Relaxed structures from a DFT study of interstitial H near the interface of Al2O3 on As-terminated In0.5Ga0.5As(001)

They can include metastable forms and reference structures, such as a clean host or a free molecule. Learned potentials proposed many of the starting structures, and made any amorphous part.

A periodic cell (Al58As56Ga24H5In24O81, charge -1), relaxed in r2SCAN:
248
Lattice="11.849 0 0 0 11.7451 0 -0.5169 -0.4714 31.2563" pbc="T T T"
As 1.435 7.231 0.077
As 0.929 0.769 0.203
As 4.145 4.709 0.21
As 7.837 1.946 0.257
As 8.066 7.773 0.276
As 10.391 4.743 0.441
H 5.247 5.749 0.365
As 3.627 9.608 0.674
As 9.62 9.678 0.652
In 11.817 2.776 1.546
In 5.847 8.797 1.608
Ga 2.692 11.628 1.633
In 5.697 3.031 1.685
In 0 8.588 1.749
Ga 2.596 5.892 1.769
Ga 8.511 11.7 1.756
Ga 8.907 6.035 1.904
As 4.126 1.409 3.062
As 10.072 1.415 3.083
As 7.378 4.45 3.142
As 1.416 4.252 3.197
As 4.197 7.256 3.155
As 1.403 10.207 3.264
As 7.287 10.197 3.292
As 10.214 7.361 3.438
Ga 2.823 2.844 4.639
Ga 8.708 2.867 4.573
Ga 2.819 8.718 4.629
In 11.602 11.669 4.639
In 5.66 -0.028 4.654
In 11.723 5.701 4.749
In 5.707 5.791 4.68
Ga 8.722 8.778 4.773
As 1.426 1.367 6.097
As 7.337 1.41 6.086
As 10.041 4.277 6.149
As 1.473 7.241 6.139
As 4.132 10.197 6.144
As 4.162 4.278 6.157
As 7.323 7.262 6.152
As 10.079 10.232 6.208
Ga 2.766 -0.095 7.599
Ga 8.686 -0.048 7.596
In 5.762 2.828 7.626
In 11.687 2.822 7.586
Ga 2.798 5.765 7.594
Ga 8.686 5.786 7.598
In 5.742 8.744 7.622
In 11.696 8.699 7.607
As 4.152 1.351 9.088
As 10.075 1.374 9.064
As 1.421 4.313 9.061
As 7.336 4.328 9.093
As 4.149 7.226 9.06
As 10.06 7.244 9.075
As 1.429 10.176 9.092
As 7.349 10.22 9.081
In 11.662 -0.1 10.539
Ga 2.786 2.844 10.519
Ga 8.728 2.852 10.511
In 11.632 5.737 10.534
Ga 2.785 8.663 10.529
Ga 8.705 8.74 10.544
In 5.761 -0.094 10.588
In 5.709 5.774 10.569
As 1.396 1.415 11.983
As 7.377 1.435 12.013
As 10.083 4.239 12.039
As 1.378 7.2 11.987
As 7.319 7.257 12.001
As 4.193 10.086 11.983
As 10.088 10.192 12.038
As 4.134 4.272 12.052
Ga 2.8 -0.129 13.292
Ga 8.667 5.735 13.397
Ga 8.767 0.004 13.472
In 5.804 2.867 13.549
Ga 2.678 5.701 13.469
In -0.179 8.671 13.494
In -0.162 2.818 13.591
In 5.763 8.674 13.584
As 4.151 1.264 14.779
As 1.436 10.267 14.8
As 4.015 7.147 14.916
As 9.982 7.157 14.869
As 7.426 10.294 14.888
As 10.131 1.364 15.135
As 1.396 4.272 15.129
As 7.332 4.442 15.05
Ga 8.793 8.796 16.309
Ga 2.861 8.883 16.265
In 5.635 -0.183 16.367
Ga 2.795 2.543 16.395
Ga 8.704 2.946 16.466
In 11.534 5.798 16.483
In -0.088 -0.22 16.592
In 5.518 5.745 16.554
As 0.768 7.99 17.493
As 6.599 7.979 17.51
H 8.43 0.344 17.739
As 4.573 3.548 17.723
As 2.122 0.587 17.752
As 7.323 1.383 17.77
As 10.653 9.479 17.918
As 4.687 9.612 17.861
As 10.004 4.51 18.247
H 1.094 7.704 18.945
Al 3.024 3.932 19.426
O 9.618 -0.252 19.746
O 1.421 4.651 19.745
O 6.891 5.879 19.816
Al -0.152 3.739 19.865
Al 6.928 7.826 19.908
O 0.002 1.952 19.955
Al 8.646 5.696 19.978
Al 1.581 1.043 20.051
Al 7.461 1.738 20.205
O 6.957 9.597 20.192
O 4.527 0.326 20.319
O 8.783 7.468 20.416
Al 10.411 1.046 20.501
O 9.137 2.328 20.517
Al 8.347 10.654 20.518
O 2.757 2.459 20.562
O 3.833 5.137 20.561
Al 5.638 10.799 20.62
O 6.072 2.77 20.714
Al 4.476 1.93 20.791
O 7.137 0.15 20.942
Al 5.486 5.726 20.87
Al 2.142 5.812 21.04
O 5.462 7.494 21.075
O 1.16 -0.132 21.263
O 2.646 7.492 21.398
O 11.155 3.857 21.59
O 8.752 4.953 21.61
O 0.396 6.374 21.588
Al 9.869 8.224 21.669
O -0.284 8.883 21.833
O 9.15 9.851 21.877
Al 9.342 3.314 22.014
Al 4.151 8.29 22.009
O 4.741 10.005 22.002
O 10.513 0.736 22.28
O 6.25 5.113 22.399
Al 1.097 7.837 22.378
Al 0.685 10.39 22.361
O 4.378 2.643 22.503
Al 6.167 3.314 22.46
O 1.983 4.738 22.505
O 7.794 2.54 22.628
Al 0.184 4.988 22.635
Al 2.711 3.206 22.867
Al 7.941 5.9 22.931
O 9.346 7.138 23.009
O 1.956 9.372 23.027
Al 9.757 10.83 23.215
Al 11.403 1.824 23.369
O 1.233 2.399 23.381
Al 4.793 10.938 23.567
O 5.892 0.716 23.692
O 10.099 2.993 23.672
O 4.123 7.683 23.709
O 11.438 10.725 23.807
O 8.475 0.001 23.976
Al 7.47 1.455 23.993
O 3.537 0.465 24.111
O 1.236 7.269 24.07
O 7.133 7.085 24.19
O 6.114 3.11 24.297
O -0.391 5.15 24.327
O 6.143 9.979 24.35
Al 4.642 1.882 24.437
O 8.317 4.843 24.393
O 9.084 9.426 24.529
O 3.24 3.271 24.65
Al 8.856 7.7 24.647
Al 2.59 8.517 24.578
Al 5.44 7.178 24.765
O 3.774 9.92 24.845
Al 9.969 4.283 24.903
Al 7.725 10.43 24.938
O -0.099 1.376 25.067
Al 6.693 4.567 25.112
O 5.167 5.471 25.231
Al 1.473 2.368 25.298
Al 0.837 6.078 25.333
Al -0.131 -0.336 25.414
Al 3.02 -0.347 25.673
O 7.917 1.624 25.786
Al 3.662 4.61 25.801
O 2.49 5.841 25.911
O 1.354 10.678 25.936
O 9.575 6.943 26.01
Al 5.332 9.827 25.981
O 4.977 1.834 26.229
O 2.451 1.254 26.281
O 0.933 3.638 26.335
O 5.387 8.072 26.302
O 2.218 8.346 26.323
O 9.876 3.41 26.43
O 10.292 -0.071 26.47
Al 9.56 1.596 26.567
O 7.108 10.293 26.569
O 6.814 4.014 26.745
Al 6.563 2.247 26.765
O 0.305 6.627 26.924
O 4.401 11.056 26.872
Al 10.626 7.423 27.329
O 11.146 9.147 27.347
Al 1.152 9.468 27.349
O 3.726 3.798 27.375
Al 3.5 2.022 27.515
Al 2.131 6.838 27.572
Al 5.246 7.598 28.037
Al 10.616 10.745 28.005
Al 1.038 3.717 28.087
Al 9.689 3.65 28.246
O 3.906 6.494 28.224
Al 7.638 10.042 28.245
O 9.402 1.873 28.338
O 6.917 2.003 28.441
Al 6.763 4.742 28.352
O 6.589 6.484 28.407
O 8.213 8.464 28.394
O 0.448 11.109 28.359
O 1.856 2.144 28.608
O 1.905 5.169 28.621
Al 4.732 11.198 28.636
O 1.823 8.415 28.671
O 9.038 11.077 28.728
O 11.28 4.14 28.822
O 8.456 4.802 28.77
O 4.729 9.136 28.776
O 4.445 1.308 28.871
Al 3.674 4.831 28.916
O 10.156 6.743 28.936
O 6.524 11.193 28.994
Al 8.303 6.872 29.091
O 2.955 11.018 29.143
Al 8.008 0.782 29.212
Al 1.546 0.456 29.308
O 5.449 4.035 29.263
Al 3.083 9.261 29.584
Al 5.655 2.287 29.709
Al 11.113 5.577 29.982
H 9.396 9.469 30.457
H 8.796 3.401 31.064

A periodic cell (Al58As56Ga24H5In24O81, charge -1), relaxed in r2SCAN:
248
Lattice="11.849 0 0 0 11.7451 0 -0.5169 -0.4714 31.2563" pbc="T T T"
As 3.922 4.771 0.045
H 6.918 0.098 0.089
As 1.016 0.667 0.257
As 8.21 7.627 0.293
As 8.03 1.063 0.448
As 10.617 4.66 0.409
H 5.215 5.492 0.372
As 0.624 6.313 0.47
As 3.603 9.37 0.593
As 9.819 9.449 0.712
In 6.049 2.739 1.242
In 5.908 8.655 1.54
In 0.035 2.655 1.614
Ga 2.81 11.472 1.619
Ga 2.65 5.684 1.849
Ga 9.065 5.806 1.909
In 0.051 8.431 1.903
Ga 8.976 11.341 2.077
As 4.326 1.328 2.903
As 7.452 4.217 3.013
As 4.263 7.129 3.148
As 10.297 1.274 3.291
As 1.511 4.062 3.296
As 7.359 9.992 3.329
As 1.538 10.057 3.289
As 10.234 7.189 3.523
Ga 3.006 2.653 4.599
Ga 8.773 2.736 4.59
In 5.813 5.586 4.585
In 5.749 11.625 4.589
Ga 2.933 8.575 4.679
In -0.044 5.556 4.797
Ga 8.739 8.593 4.84
In -0.055 11.496 4.78
As 1.605 1.243 6.146
As 7.406 1.277 6.094
As 4.269 4.142 6.141
As 4.244 10.104 6.139
As 10.103 4.146 6.181
As 1.55 7.12 6.165
As 7.353 7.062 6.17
As 10.137 10.077 6.231
In -0.067 2.692 7.578
In 5.848 2.707 7.637
Ga 2.888 5.634 7.587
Ga 8.756 5.654 7.628
In -0.084 8.571 7.639
In 5.813 8.612 7.615
Ga 2.893 11.523 7.645
Ga 8.763 11.578 7.604
As 4.241 1.253 9.13
As 10.146 1.27 9.067
As 1.491 4.204 9.063
As 7.399 4.214 9.121
As 4.208 7.121 9.067
As 10.116 7.133 9.103
As 1.5 10.07 9.107
As 7.409 10.105 9.081
Ga 2.849 2.751 10.533
Ga 8.798 2.752 10.524
In -0.148 5.632 10.544
Ga 2.844 8.56 10.544
In -0.12 11.548 10.546
In 5.768 5.679 10.577
Ga 8.764 8.65 10.556
In 5.84 11.542 10.609
As 1.439 1.339 11.994
As 7.433 1.353 12.03
As 1.423 7.118 12.006
As 7.36 7.182 12.01
As 4.239 10.004 12.002
As 10.134 10.121 12.048
As 4.176 4.199 12.066
As 10.133 4.158 12.057
Ga 2.841 -0.198 13.302
Ga 8.709 5.671 13.401
Ga 8.82 -0.06 13.488
Ga 2.72 5.627 13.49
In -0.134 8.609 13.501
In -0.118 2.742 13.609
In 5.845 2.796 13.551
In 5.804 8.595 13.602
As 4.17 1.221 14.791
As 1.459 10.223 14.816
As 4.043 7.081 14.94
As 10.008 7.114 14.87
As 7.459 10.242 14.892
As 7.348 4.396 15.052
As 10.16 1.316 15.163
As 1.419 4.215 15.153
Ga 2.878 8.832 16.264
Ga 8.822 8.754 16.318
In 5.661 -0.229 16.355
Ga 2.804 2.487 16.417
Ga 8.719 2.919 16.468
In 11.549 5.762 16.489
In 5.552 5.696 16.589
In -0.061 11.484 16.62
As 0.782 7.953 17.506
As 6.604 7.967 17.507
H 8.421 0.334 17.756
As 2.13 0.567 17.808
As 7.314 1.371 17.759
As 4.552 3.507 17.784
As 10.67 9.441 17.937
As 4.68 9.592 17.852
As 9.952 4.547 18.248
H 1.112 7.666 18.958
Al 2.971 4.005 19.425
O 9.591 -0.203 19.73
O 1.368 4.715 19.727
O 6.85 5.94 19.831
O -0.038 2.01 19.941
Al -0.205 3.797 19.854
Al 6.891 7.893 19.905
Al 8.604 5.758 19.988
Al 1.538 1.108 20.078
Al 7.432 1.792 20.182
O 6.913 9.67 20.171
O 4.509 0.425 20.298
O 8.739 7.538 20.404
Al 10.369 1.102 20.488
O 9.094 2.383 20.52
O 3.782 5.227 20.534
Al 8.306 10.723 20.504
O 2.703 2.554 20.632
Al 5.601 10.882 20.611
Al 4.473 2.045 20.726
O 6.086 2.857 20.697
O 7.103 0.218 20.947
Al 5.438 5.803 20.871
Al 2.088 5.907 21.011
O 5.416 7.573 21.068
O 1.09 -0.053 21.287
O 2.593 7.587 21.373
O 11.108 3.91 21.58
O 8.706 5.012 21.621
O 0.341 6.452 21.554
Al 9.802 8.31 21.665
O -0.352 8.958 21.828
O 9.088 9.941 21.881
Al 9.287 3.366 22.021
Al 4.104 8.38 21.987
O 4.689 10.101 21.988
O 10.456 0.806 22.268
O 6.195 5.187 22.398
Al 1.037 7.917 22.353
Al 0.593 10.466 22.371
O 4.383 2.738 22.465
Al 6.145 3.387 22.455
O 1.945 4.838 22.474
Al 0.137 5.059 22.6
O 7.755 2.604 22.667
Al 2.686 3.275 22.72
Al 7.878 5.955 22.938
O 9.253 7.224 22.99
O 1.884 9.458 23.009
Al 9.674 10.936 23.227
Al 11.378 1.916 23.311
O 1.203 2.508 23.27
Al 4.739 11.051 23.554
O 10.057 3.054 23.673
O 4.061 7.767 23.687
O 5.836 0.811 23.768
O 11.353 10.793 23.818
O 8.431 0.135 24.044
O 1.193 7.342 24.039
O 3.482 0.598 24.087
Al 7.393 1.58 24.082
O 7.046 7.151 24.176
O 6.082 3.195 24.306
O 11.369 5.243 24.275
O 6.083 10.079 24.329
O 8.258 4.912 24.412
Al 4.593 2.012 24.464
Al 2.535 8.618 24.532
O 8.999 9.531 24.497
O 3.193 3.378 24.591
Al 8.746 7.809 24.605
Al 5.357 7.224 24.75
O 3.709 10.036 24.806
Al 9.915 4.336 24.902
Al 7.652 10.531 24.939
O -0.053 1.465 24.975
Al 1.474 2.476 25.166
Al 6.648 4.623 25.164
O 5.105 5.522 25.278
Al 0.778 6.116 25.272
Al -0.183 -0.206 25.392
Al 2.963 -0.22 25.634
Al 3.556 4.694 25.795
O 7.763 1.68 25.927
O 2.448 5.995 25.875
O 1.307 10.832 25.927
O 9.467 7.072 25.967
Al 5.263 9.905 25.95
O 2.408 1.394 26.234
O 0.905 3.805 26.153
O 4.888 2.096 26.298
O 5.279 8.148 26.26
O 2.174 8.528 26.284
O 9.788 3.488 26.45
O 10.273 0.129 26.477
Al 9.423 1.713 26.644
O 7.054 10.27 26.559
O 6.795 4.107 26.81
O 0.238 6.799 26.809
O 4.373 11.204 26.808
Al 6.47 2.357 26.979
Al 10.552 7.62 27.202
O 11.096 9.324 27.232
Al 1.092 9.644 27.328
O 3.337 3.954 27.437
Al 2.078 7.07 27.425
Al 3.391 2.137 27.518
Al 1.071 3.77 27.904
Al 5.173 7.698 27.997
Al 10.568 10.882 27.976
O 3.771 6.649 28.164
Al 7.629 10.095 28.228
Al 9.634 3.772 28.327
O 9.269 2.002 28.406
Al 6.698 4.931 28.371
O 6.554 6.67 28.397
O 8.34 8.554 28.428
O 0.402 11.202 28.362
Al 4.683 -0.414 28.574
O 1.738 2.201 28.562
O 11.308 4.178 28.631
O 1.583 5.457 28.601
O 1.727 8.53 28.634
O 6.797 2.184 28.711
O 4.684 9.254 28.703
O 8.99 11.18 28.678
O 4.351 1.434 28.843
O 8.418 4.995 28.769
O 10.316 6.836 28.801
O 6.482 -0.435 28.885
Al 3.518 5.064 28.964
O 5.268 4.275 29.127
Al 8.408 6.93 29.092
O 2.924 11.097 29.118
Al 1.502 0.525 29.333
Al 7.935 0.852 29.263
Al -0.132 5.799 29.32
Al 3.049 9.338 29.539
Al 5.349 2.58 29.821
H 9.503 9.473 30.563

A periodic cell (Al58As56Ga24H5In24O81, net moment 1 μB), relaxed in r2SCAN:
248
Lattice="11.849 0 0 0 11.7451 0 -0.5169 -0.4714 31.2563" pbc="T T T"
H 6.736 0.157 0.04
As 4.05 4.732 0.119
As 1.007 0.7 0.242
As 8.203 7.687 0.281
As 7.808 1.167 0.39
As 10.668 4.738 0.408
H 5.23 5.66 0.353
As 0.689 6.385 0.48
As 3.577 9.365 0.601
As 9.773 9.55 0.7
In 5.899 2.843 1.429
In 5.886 8.677 1.546
In 0.033 2.693 1.596
Ga 2.764 11.465 1.615
Ga 2.655 5.666 1.911
Ga 9.078 5.874 1.887
In 0.007 8.493 1.906
Ga 8.857 11.439 2.062
As 4.253 1.314 2.95
As 7.461 4.3 3.032
As 10.251 1.321 3.242
As 4.255 7.143 3.157
As 1.482 4.065 3.322
As 7.323 10.022 3.33
As 1.51 10.087 3.301
As 10.224 7.229 3.527
Ga 8.759 2.768 4.598
In 5.801 5.629 4.627
In 5.732 11.643 4.629
Ga 2.965 2.671 4.651
Ga 2.905 8.594 4.683
In -0.062 5.592 4.81
Ga 8.727 8.633 4.845
In 11.745 11.537 4.759
As 7.393 1.311 6.097
As 4.216 10.117 6.146
As 1.557 1.258 6.157
As 4.256 4.161 6.153
As 10.086 4.173 6.18
As 1.536 7.144 6.173
As 7.344 7.108 6.182
As 10.121 10.111 6.232
In -0.092 2.721 7.6
Ga 2.874 5.656 7.601
Ga 8.739 5.68 7.638
In -0.101 8.6 7.647
In 5.795 8.641 7.638
Ga 8.747 11.604 7.615
In 5.833 2.728 7.657
Ga 2.86 11.538 7.654
As 4.221 1.265 9.126
As 10.13 1.289 9.076
As 1.478 4.229 9.069
As 7.387 4.238 9.127
As 4.196 7.138 9.074
As 10.104 7.154 9.102
As 1.482 10.087 9.117
As 7.396 10.133 9.088
Ga 2.837 2.767 10.539
Ga 8.785 2.772 10.535
In -0.16 5.656 10.555
In 5.757 5.699 10.591
Ga 2.831 8.577 10.555
Ga 8.753 8.669 10.563
In -0.134 11.569 10.559
In 5.824 11.563 10.621
As 1.433 1.354 11.997
As 7.422 1.371 12.033
As 1.415 7.135 12.013
As 7.354 7.199 12.014
As 4.231 10.016 12.006
As 4.168 4.211 12.067
As 10.126 4.174 12.06
As 10.126 10.133 12.051
Ga 2.835 -0.185 13.307
Ga 8.704 5.687 13.407
Ga 8.811 -0.048 13.492
Ga 2.715 5.641 13.495
In -0.141 8.625 13.512
In -0.121 2.757 13.614
In 5.839 2.812 13.56
In 5.798 8.608 13.611
As 4.168 1.23 14.792
As 1.459 10.234 14.822
As 4.041 7.09 14.945
As 10.006 7.123 14.875
As 7.455 10.252 14.895
As 7.348 4.407 15.055
As 10.16 1.323 15.16
As 1.42 4.227 15.154
Ga 2.877 8.841 16.273
Ga 8.82 8.764 16.322
In 5.657 -0.22 16.359
Ga 2.805 2.497 16.418
Ga 8.724 2.924 16.466
In 11.552 5.771 16.492
In -0.061 -0.251 16.627
In 5.552 5.702 16.594
As 0.784 7.959 17.51
As 6.607 7.97 17.508
H 8.431 0.331 17.743
As 2.139 0.572 17.805
As 7.325 1.369 17.753
As 4.563 3.503 17.781
As 10.671 9.448 17.939
As 4.687 9.598 17.86
As 9.97 4.536 18.245
H 1.114 7.672 18.961
Al 2.988 3.996 19.428
O 9.6 -0.212 19.727
O 1.386 4.704 19.733
O 6.866 5.927 19.827
O -0.02 1.999 19.945
Al -0.187 3.785 19.854
Al 6.908 7.88 19.904
Al 8.62 5.745 19.98
Al 1.557 1.098 20.08
Al 7.45 1.781 20.174
O 6.928 9.656 20.171
O 4.517 0.415 20.295
O 8.755 7.524 20.403
Al 10.385 1.09 20.483
O 9.112 2.372 20.515
O 3.801 5.212 20.541
Al 8.318 10.711 20.501
Al 5.61 10.868 20.594
Al 4.495 2.034 20.723
O 2.721 2.548 20.652
O 6.105 2.849 20.694
O 7.113 0.207 20.937
Al 5.458 5.789 20.872
Al 2.107 5.892 21.018
O 5.436 7.558 21.071
O 1.114 -0.065 21.289
O 2.61 7.571 21.38
O 11.128 3.895 21.583
O 8.726 4.998 21.613
O 0.36 6.436 21.568
Al 9.822 8.297 21.66
O -0.331 8.943 21.829
O 9.106 9.927 21.876
Al 9.309 3.355 22.015
Al 4.122 8.366 21.983
O 4.704 10.087 21.98
O 10.473 0.79 22.265
O 6.219 5.175 22.403
Al 1.055 7.901 22.36
Al 0.619 10.45 22.366
O 4.409 2.716 22.471
Al 6.169 3.374 22.451
O 1.968 4.818 22.48
Al 0.162 5.039 22.607
O 7.778 2.59 22.662
Al 2.702 3.246 22.697
Al 7.904 5.944 22.927
O 9.277 7.208 22.987
O 1.905 9.443 23.013
Al 9.704 10.926 23.211
Al 11.397 1.899 23.308
O 1.223 2.485 23.273
Al 4.762 11.034 23.542
O 10.078 3.04 23.672
O 4.082 7.756 23.688
O 5.863 0.79 23.766
O 11.379 10.781 23.813
O 8.455 0.11 24.036
O 3.504 0.58 24.082
Al 7.423 1.556 24.066
O 1.213 7.332 24.055
O 7.074 7.128 24.193
O 6.104 3.182 24.307
O 11.404 5.223 24.289
O 6.103 10.052 24.318
Al 4.616 1.995 24.442
O 8.287 4.901 24.401
Al 2.559 8.606 24.53
O 9.031 9.505 24.497
O 3.212 3.354 24.588
Al 8.784 7.783 24.608
Al 5.38 7.217 24.748
O 3.734 10.021 24.804
Al 9.939 4.327 24.894
Al 7.677 10.5 24.918
O -0.04 1.453 24.98
Al 6.668 4.629 25.135
Al 1.5 2.456 25.163
O 5.119 5.514 25.266
Al 0.801 6.109 25.286
Al -0.16 -0.223 25.386
Al 2.986 -0.24 25.626
Al 3.58 4.673 25.777
O 7.807 1.675 25.907
O 2.47 5.971 25.897
Al 5.286 9.891 25.938
O 1.328 10.81 25.924
O 9.52 7.043 25.965
O 2.429 1.368 26.237
O 0.94 3.77 26.174
O 4.918 2.056 26.286
O 5.293 8.136 26.268
O 2.206 8.508 26.288
O 9.819 3.481 26.446
O 10.302 0.108 26.484
O 7.082 10.253 26.545
Al 9.465 1.702 26.624
O 6.815 4.112 26.787
O 4.392 11.178 26.812
Al 6.505 2.36 26.924
O 0.277 6.768 26.851
Al 10.581 7.602 27.217
O 11.127 9.304 27.242
Al 1.12 9.623 27.324
O 3.411 3.924 27.423
Al 2.117 7.057 27.429
Al 3.432 2.108 27.501
Al 1.082 3.729 27.918
Al 5.193 7.688 28.004
Al 10.6 10.866 27.98
O 3.8 6.624 28.199
Al 7.67 10.077 28.204
Al 9.656 3.765 28.304
Al 6.73 4.934 28.345
O 9.289 1.992 28.393
O 6.584 6.67 28.398
O 8.395 8.541 28.405
O 0.435 11.183 28.367
O 1.785 2.184 28.572
O 11.327 4.159 28.639
O 1.639 5.385 28.645
O 1.758 8.512 28.637
Al 4.713 11.297 28.57
O 6.822 2.182 28.661
O 4.709 9.241 28.725
O 9.021 11.169 28.694
O 8.442 4.984 28.766
O 10.344 6.816 28.817
O 4.384 1.415 28.854
Al 3.552 5.008 28.935
O 6.519 11.293 28.861
O 5.315 4.268 29.137
Al 8.44 6.924 29.09
O 2.956 11.087 29.133
Al 7.947 0.844 29.216
Al 1.532 0.509 29.328
Al -0.099 5.777 29.324
Al 3.067 9.327 29.548
Al 5.408 2.561 29.764
H 9.504 9.518 30.54

A periodic cell (Al58As56Ga24H5In24O81, charge -1), relaxed in r2SCAN:
248
Lattice="11.849 0 0 0 11.7451 0 -0.5169 -0.4714 31.2563" pbc="T T T"
As 3.932 4.78 0.044
As 1.002 0.659 0.258
As 8.199 7.616 0.29
As 8.301 1.303 0.404
As 10.658 4.68 0.415
H 5.241 5.473 0.367
As 0.633 6.36 0.474
As 3.593 9.354 0.592
As 9.789 9.464 0.688
H 9.219 2.423 0.821
In 6.028 2.657 1.205
In 5.904 8.656 1.536
In 0.062 2.656 1.631
Ga 2.795 11.456 1.612
Ga 2.663 5.717 1.836
Ga 9.057 5.786 1.9
In 0.01 8.451 1.919
Ga 8.976 11.399 2.018
As 4.316 1.304 2.899
As 7.435 4.179 2.985
As 4.275 7.134 3.153
As 10.316 1.272 3.316
As 1.534 4.084 3.29
As 7.368 10.032 3.286
As 1.53 10.053 3.294
As 10.215 7.174 3.52
Ga 3.014 2.662 4.593
Ga 8.773 2.735 4.588
In 5.823 5.571 4.569
In 5.749 11.621 4.589
Ga 2.933 8.574 4.677
In -0.041 5.556 4.792
Ga 8.735 8.613 4.812
In -0.049 11.487 4.803
As 1.613 1.251 6.144
As 7.404 1.276 6.091
As 4.275 4.143 6.139
As 7.351 7.074 6.145
As 4.243 10.103 6.136
As 10.101 4.151 6.173
As 1.549 7.121 6.163
As 10.131 10.07 6.233
In -0.07 2.694 7.571
In 5.849 2.706 7.636
Ga 2.887 5.633 7.582
Ga 8.756 5.668 7.613
In -0.087 8.567 7.64
In 5.812 8.607 7.607
Ga 2.897 11.53 7.643
Ga 8.759 11.576 7.601
As 4.242 1.255 9.131
As 10.145 1.27 9.061
As 1.489 4.205 9.058
As 7.4 4.223 9.11
As 4.206 7.12 9.063
As 10.112 7.133 9.103
As 1.499 10.073 9.1
As 7.405 10.102 9.077
Ga 2.847 2.752 10.53
Ga 8.797 2.757 10.515
In -0.15 5.631 10.54
Ga 2.841 8.563 10.537
In -0.122 11.55 10.541
In 5.767 5.679 10.572
Ga 8.761 8.652 10.554
In 5.84 11.541 10.607
As 1.437 1.34 11.99
As 7.432 1.357 12.022
As 1.421 7.12 12
As 7.357 7.183 12.006
As 4.235 10.005 11.998
As 10.132 10.123 12.043
As 4.173 4.201 12.061
As 10.13 4.158 12.053
Ga 2.839 -0.196 13.298
Ga 8.706 5.672 13.397
Ga 8.818 -0.057 13.482
In 5.843 2.797 13.545
Ga 2.718 5.629 13.484
In -0.137 8.61 13.495
In -0.121 2.743 13.605
In 5.8 8.595 13.597
As 4.168 1.223 14.787
As 1.456 10.224 14.811
As 4.04 7.082 14.936
As 10.005 7.115 14.865
As 7.456 10.244 14.886
As 7.345 4.396 15.048
As 1.417 4.217 15.148
As 10.156 1.317 15.16
Ga 2.875 8.835 16.258
Ga 8.819 8.757 16.311
In 5.659 -0.227 16.351
Ga 2.803 2.49 16.413
Ga 8.715 2.919 16.465
In 11.547 5.763 16.483
In 5.549 5.698 16.584
In -0.063 11.486 16.615
As 0.78 7.954 17.5
As 6.601 7.969 17.502
H 8.42 0.333 17.756
As 2.128 0.568 17.803
As 7.313 1.37 17.758
As 4.55 3.51 17.78
As 4.676 9.594 17.847
As 10.667 9.442 17.931
As 9.949 4.55 18.243
H 1.109 7.667 18.952
Al 2.968 4.007 19.42
O 9.59 -0.207 19.732
O 1.365 4.717 19.723
Al -0.208 3.798 19.847
O 6.847 5.944 19.826
O -0.042 2.012 19.937
Al 6.888 7.897 19.901
Al 8.601 5.763 19.981
Al 1.534 1.109 20.072
Al 7.428 1.794 20.181
O 6.91 9.673 20.171
O 4.506 0.423 20.3
O 8.736 7.542 20.401
Al 10.367 1.102 20.487
O 9.091 2.384 20.515
O 3.778 5.23 20.528
Al 8.304 10.724 20.508
O 2.7 2.555 20.624
Al 5.602 10.886 20.619
Al 4.467 2.043 20.725
O 6.079 2.857 20.694
O 7.103 0.221 20.949
Al 5.434 5.806 20.865
Al 2.085 5.911 21.005
O 5.414 7.576 21.065
O 1.085 -0.05 21.284
O 2.592 7.59 21.372
O 0.339 6.458 21.549
O 11.104 3.915 21.572
O 8.703 5.018 21.615
Al 9.799 8.311 21.663
O -0.355 8.96 21.823
O 9.081 9.939 21.887
Al 9.284 3.372 22.014
Al 4.103 8.382 21.988
O 4.695 10.101 21.997
O 10.451 0.806 22.267
Al 1.036 7.921 22.349
Al 6.139 3.39 22.45
O 6.19 5.19 22.392
Al 0.588 10.469 22.368
O 4.375 2.74 22.462
O 1.942 4.841 22.468
Al 0.134 5.063 22.592
O 7.751 2.609 22.659
Al 2.68 3.279 22.72
Al 7.871 5.96 22.931
O 9.246 7.231 22.989
O 1.881 9.464 23.008
Al 9.665 10.931 23.234
Al 11.372 1.918 23.307
O 1.197 2.51 23.267
Al 4.741 11.052 23.563
O 10.053 3.06 23.665
O 4.057 7.772 23.688
O 5.832 0.817 23.753
O 11.347 10.789 23.816
O 8.425 0.135 24.047
O 1.19 7.348 24.035
O 3.481 0.596 24.092
Al 7.39 1.58 24.069
O 7.037 7.153 24.174
O 6.075 3.2 24.3
O 11.367 5.248 24.267
O 8.252 4.917 24.402
O 6.084 10.092 24.353
Al 4.588 2.014 24.454
Al 2.53 8.624 24.532
O 8.987 9.534 24.515
O 3.186 3.379 24.587
Al 8.736 7.81 24.606
Al 5.351 7.228 24.752
O 3.707 10.037 24.816
Al 9.911 4.346 24.89
O -0.06 1.465 24.97
Al 7.651 10.544 24.971
Al 1.468 2.476 25.164
Al 6.642 4.63 25.154
O 5.098 5.524 25.275
Al 0.773 6.122 25.266
Al -0.185 -0.207 25.387
Al 2.96 -0.22 25.641
Al 3.55 4.693 25.794
O 7.76 1.685 25.91
O 2.44 5.992 25.872
O 1.302 10.829 25.926
O 9.459 7.067 25.965
Al 5.255 9.909 25.967
O 2.398 1.393 26.232
O 0.898 3.8 26.153
O 4.88 2.095 26.288
O 5.282 8.15 26.264
O 2.168 8.525 26.284
O 9.786 3.495 26.434
O 10.266 0.127 26.465
Al 9.424 1.718 26.621
O 7.036 10.301 26.594
O 6.792 4.109 26.799
O 0.232 6.797 26.805
O 4.367 11.205 26.827
Al 6.465 2.36 26.955
Al 10.546 7.614 27.199
O 11.087 9.32 27.227
Al 1.082 9.64 27.327
O 3.332 3.949 27.435
Al 2.07 7.065 27.424
Al 3.382 2.132 27.515
Al 1.063 3.767 27.904
Al 5.166 7.691 27.998
Al 10.556 10.88 27.965
O 3.765 6.642 28.158
Al 9.631 3.774 28.306
Al 7.606 10.091 28.264
O 9.266 2.007 28.379
Al 6.693 4.924 28.365
O 6.546 6.661 28.396
O 8.321 8.549 28.437
O 0.39 11.199 28.359
Al 4.676 -0.424 28.6
O 1.73 2.197 28.561
O 11.301 4.178 28.627
O 1.577 5.452 28.602
O 1.715 8.523 28.632
O 6.781 2.159 28.68
O 4.672 9.245 28.704
O 8.976 11.18 28.66
O 4.337 1.423 28.838
O 8.412 4.986 28.766
O 10.306 6.831 28.797
Al 3.514 5.058 28.964
O 6.47 11.283 28.991
O 5.268 4.258 29.12
Al 8.398 6.922 29.093
O 2.911 11.088 29.128
Al 7.944 0.861 29.245
Al 1.491 0.52 29.334
Al -0.14 5.796 29.325
Al 3.035 9.327 29.54
Al 5.343 2.561 29.804
H 9.527 9.434 30.529
